Relaxed structures from a DFT study of Si substituting for Co at the asymmetric 61.9° grain boundary (1 -5 5)/(-7 -1 1) (Σ17) in fluorite CoSi2

They can include metastable forms and reference structures, such as a clean host or a free molecule. Learned potentials proposed many of the starting structures, and made any amorphous part.

A form of the boundary (Co64Si176), relaxed in r2SCAN:
240
Lattice="7.5173 0 -0.0036 1.8793 13.4211 -0.0096 -3.769 9.2116 32.1393" pbc="T T T"
Si 3.761 1.289 0.206
Si 7.518 1.275 0.199
Co 1.877 2.626 0.318
Co 5.644 2.626 0.32
Si 3.76 3.952 0.532
Si 7.519 3.965 0.531
Si 3.762 6.586 0.868
Si 7.514 6.602 0.869
Co 1.886 7.9 1.153
Co 5.631 7.926 1.164
Si 3.749 9.237 1.358
Si 7.527 9.229 1.355
Si 3.768 11.771 1.763
Si 7.51 11.766 1.764
Co 1.879 13.071 1.938
Co 5.642 13.084 1.894
Si 1.887 1.032 1.987
Si 5.635 1.036 1.994
Si 1.879 3.717 2.314
Si 5.649 3.72 2.313
Co 3.761 5.054 2.593
Co 7.523 5.077 2.591
Si 1.887 6.351 2.84
Si 5.637 6.354 2.817
Si 1.883 8.93 3.128
Si 5.634 8.977 3.121
Co 3.742 10.122 3.598
Co 7.533 10.106 3.584
Si 1.874 11.52 3.615
Si 5.643 11.556 3.593
Si 1.899 14.262 3.841
Si 5.629 14.214 3.853
Co 1.875 2.134 4.024
Co 5.664 2.148 4.032
Si 0.029 3.416 4.1
Si 3.75 3.38 4.09
Si 3.79 6.281 4.504
Si 7.49 6.278 4.506
Si 3.751 8.554 5.263
Si 7.508 8.552 5.263
Si 3.894 11.321 5.514
Si 7.419 11.301 5.503
Co 5.657 12.678 5.583
Si 7.417 14.05 5.675
Si 5.652 3.443 5.876
Si 1.908 12.715 5.911
Si 3.96 14.183 5.857
Si 1.889 3.342 5.982
Si 3.753 4.858 6.341
Si 0.024 4.871 6.363
Si 1.869 8.332 6.918
Si 5.628 8.357 6.921
Si 3.728 10.067 7.588
Si 7.522 10.087 7.589
Si 7.553 15.403 7.726
Si 5.543 12.037 7.838
Co 3.729 15.441 7.764
Si 1.875 6.084 7.912
Si 5.643 6.108 7.915
Si 1.832 12.042 8.298
Si 3.759 13.447 8.712
Co 1.868 9.771 8.777
Co 5.626 9.832 8.768
Si 7.344 13.276 8.788
Si 5.525 15.538 8.983
Si 1.849 3.901 9.129
Si 1.976 15.512 9.057
Si 5.625 4.019 9.254
Si -0.005 6.01 9.572
Si 3.751 5.992 9.563
Si 1.866 7.798 9.979
Si 5.632 7.832 9.979
Si -0.012 9.583 10.239
Si 3.75 9.578 10.233
Co 3.74 3.887 10.435
Co -0.017 3.923 10.457
Si 5.636 11.309 10.649
Si 1.875 11.293 10.679
Si 3.836 13.252 11.033
Si 7.432 13.256 11.083
Co -0.014 7.53 11.235
Co 3.753 7.519 11.219
Si 1.847 15.167 11.41
Si 5.619 15.168 11.406
Si 1.86 3.602 11.79
Si 5.623 3.593 11.814
Co -0.002 11.161 11.923
Co 3.755 11.164 11.906
Si -0.012 5.426 12.199
Si 3.743 5.414 12.184
Si 1.871 7.255 12.567
Si 5.626 7.253 12.569
Co 3.733 14.846 12.62
Co 7.492 14.845 12.634
Si -0.012 9.074 12.938
Si 3.754 9.076 12.923
Si 1.875 10.898 13.275
Si 5.63 10.891 13.263
Co 1.869 5.14 13.474
Co 5.621 5.138 13.479
Si -0.015 12.734 13.649
Si 3.744 12.741 13.626
Si 1.86 14.589 13.994
Si 5.613 14.593 13.999
Co 1.874 8.822 14.231
Co 5.628 8.817 14.236
Si 3.742 16.425 14.35
Si 7.499 16.426 14.364
Si -0.013 4.874 14.787
Si 3.743 4.879 14.789
Co 1.869 12.486 14.914
Co 5.62 12.483 14.912
Si 1.873 6.711 15.173
Si 5.629 6.709 15.172
Si -0.007 8.548 15.542
Si 3.749 8.549 15.539
Co 1.864 16.164 15.655
Co 5.617 16.169 15.656
Si 1.868 10.396 15.908
Si 5.627 10.397 15.906
Si -0.015 12.215 16.231
Si 3.744 12.215 16.229
Co -0.005 6.443 16.481
Co 3.748 6.448 16.482
Si 1.863 14.063 16.598
Si 5.619 14.063 16.595
Si -0.017 15.902 16.965
Si 3.74 15.901 16.964
Co -0.008 10.129 17.225
Co 3.743 10.126 17.223
Si 1.869 17.733 17.348
Si 5.625 17.738 17.35
Si -1.887 6.186 17.774
Si 1.87 6.187 17.787
Co -0.016 13.795 17.901
Co 3.738 13.79 17.906
Si 0 8.018 18.139
Si 3.752 8.023 18.143
Si 1.868 9.871 18.512
Si 5.627 9.877 18.489
Co -0.009 17.474 18.659
Co 3.743 17.472 18.663
Si -0.018 11.721 18.874
Si 3.737 11.714 18.862
Si 1.858 13.536 19.214
Si 5.624 13.538 19.2
Co -1.88 7.767 19.503
Co 1.879 7.766 19.518
Si -0.013 15.358 19.568
Si 3.741 15.357 19.57
Si 5.624 17.186 19.939
Si 1.869 17.198 19.953
Co 1.857 11.448 20.231
Co 5.614 11.451 20.215
Si -0.011 19.019 20.323
Si 3.753 19.01 20.348
Si -0.007 7.444 20.731
Si 3.765 7.445 20.727
Co 1.859 15.093 20.918
Co 5.626 15.081 20.902
Si -1.819 9.356 21.055
Si 1.776 9.36 21.104
Si -0.024 11.303 21.489
Si 3.738 11.319 21.458
Co 1.872 18.725 21.702
Co 5.629 18.689 21.68
Si 1.862 13.033 21.904
Si 5.624 13.029 21.898
Si -0.02 14.78 22.158
Si 3.746 14.814 22.158
Si 1.861 16.62 22.575
Si 5.617 16.602 22.566
Si -0.013 18.593 22.884
Si 3.764 18.711 23.008
Si 3.636 7.1 23.081
Si 0.087 7.073 23.155
Si -1.732 9.336 23.349
Si 1.853 9.165 23.425
Co -0.014 12.78 23.369
Co 3.744 12.841 23.36
Si 3.78 10.569 23.839
Si -0.031 16.504 24.223
Si 3.738 16.528 24.226
Si 0.069 10.575 24.299
Si -1.941 7.209 24.412
Co 1.883 7.171 24.374
Si -1.91 12.525 24.549
Si 1.884 12.545 24.55
Si -0.016 14.255 25.216
Si 3.743 14.28 25.22
Si 5.588 17.741 25.775
Si 1.859 17.754 25.796
Si 3.705 9.897 26.226
Si 3.724 19.27 26.156
Si 1.652 8.429 26.28
Si -0.04 19.169 26.261
Si -1.805 8.561 26.463
Co -0.045 9.934 26.555
Si -1.807 11.311 26.635
Si 1.718 11.291 26.623
Si -1.896 14.06 26.874
Si 1.861 14.058 26.874
Si -1.878 16.333 27.632
Si 1.822 16.331 27.634
Si 1.862 19.232 28.047
Si 5.583 19.196 28.038
Co -0.052 20.463 28.106
Co 3.737 20.477 28.113
Si -0.017 8.398 28.284
Si 3.713 8.35 28.296
Si -0.03 11.056 28.544
Si 3.738 11.092 28.523
Co 1.87 12.49 28.54
Co -1.921 12.506 28.554
Si -0.022 13.635 29.016
Si 3.729 13.682 29.009
Si -0.025 16.257 29.32
Si 3.725 16.26 29.297
Co -1.911 17.535 29.546
Co 1.851 17.558 29.544
Si -0.037 18.892 29.824
Si 3.733 18.895 29.823
Si -0.023 21.575 30.143
Co -0.03 9.528 30.244
Co 3.733 9.541 30.2
Si 3.725 21.58 30.15
Si -1.898 10.846 30.373
Si 1.844 10.841 30.374
Si -1.914 13.383 30.782
Si 1.863 13.375 30.779
Co -0.019 14.686 30.973
Co 3.726 14.712 30.984
Si -1.902 16.01 31.268
Si 1.851 16.026 31.27
Si -1.907 18.647 31.606
Si 1.852 18.66 31.605
Co -0.032 19.985 31.817
Co 3.735 19.986 31.82
Si -1.906 21.337 31.938
Si 1.851 21.323 31.931
